Relaxed crystal structures

Lu2Si2O7 (P41212), relaxed in r2SCAN:
{"group": "P4_12_12", "cell": {"a": 6.556, "c": 11.953}, "sites": [["Lu", "8b", 0.8753, 0.3523, 0.1341], ["Si", "8b", 0.9013, 0.1527, 0.6221], ["O", "4a", 0.3151, 0.3151, 0], ["O", "8b", 0.0684, 0.9714, 0.6252], ["O", "8b", 0.0535, 0.3351, 0.5738], ["O", "8b", 0.6942, 0.1385, 0.5484]]}

Sc2Si2O7 (P41212), relaxed in r2SCAN:
{"group": "P4_12_12", "cell": {"a": 6.365, "c": 11.623}, "sites": [["Sc", "8b", 0.8727, 0.3558, 0.1342], ["Si", "8b", 0.8998, 0.1505, 0.6191], ["O", "4a", 0.3148, 0.3148, 0], ["O", "8b", 0.072, 0.9634, 0.6214], ["O", "8b", 0.0574, 0.3375, 0.5717], ["O", "8b", 0.6834, 0.1399, 0.5455]]}

Nd2Si2O7 (P41212), relaxed in r2SCAN:
{"group": "P4_12_12", "cell": {"a": 6.86, "c": 12.436}, "sites": [["Nd", "8b", 0.8815, 0.3438, 0.1326], ["Si", "8b", 0.905, 0.158, 0.6267], ["O", "4a", 0.3155, 0.3155, 0], ["O", "8b", 0.0654, 0.9849, 0.6312], ["O", "8b", 0.0473, 0.3336, 0.5788], ["O", "8b", 0.7113, 0.1378, 0.5526]]}

Ho2Si2O7 (P21/c), relaxed in r2SCAN:
{"group": "P2_1/c", "cell": {"a": 6.444, "b": 6.566, "c": 12.285, "beta": 106.95}, "sites": [["Ho", "4e", 0.0266, 0.1103, 0.3636], ["Ho", "4e", 0.3396, 0.176, 0.1524], ["Si", "4e", 0.2128, 0.5775, 0.3866], ["Si", "4e", 0.3984, 0.6734, 0.0851], ["O", "4e", 0.0042, 0.7254, 0.3299], ["O", "4e", 0.1616, 0.1091, 0.9585], ["O", "4e", 0.2232, 0.0143, 0.5477], ["O", "4e", 0.3037, 0.5109, 0.2825], ["O", "4e", 0.2801, 0.6644, 0.6461], ["O", "4e", 0.3692, 0.0936, 0.3389], ["O", "4e", 0.4136, 0.7186, 0.4655]]}

Al2Si2O7 (Aea2), relaxed in r2SCAN:
{"group": "Aea2", "cell": {"a": 5.796, "b": 19.889, "c": 4.908}, "sites": [["Al", "8b", 0.1056, 0.2129, 0.376], ["Si", "8b", 0.8992, 0.0739, 0.547], ["O", "4a", 0, 0, 0.4904], ["O", "8b", 0.8339, 0.083, 0.866], ["O", "8b", 0.0786, 0.1315, 0.464], ["O", "8b", 0.1257, 0.2394, 0.0292]]}
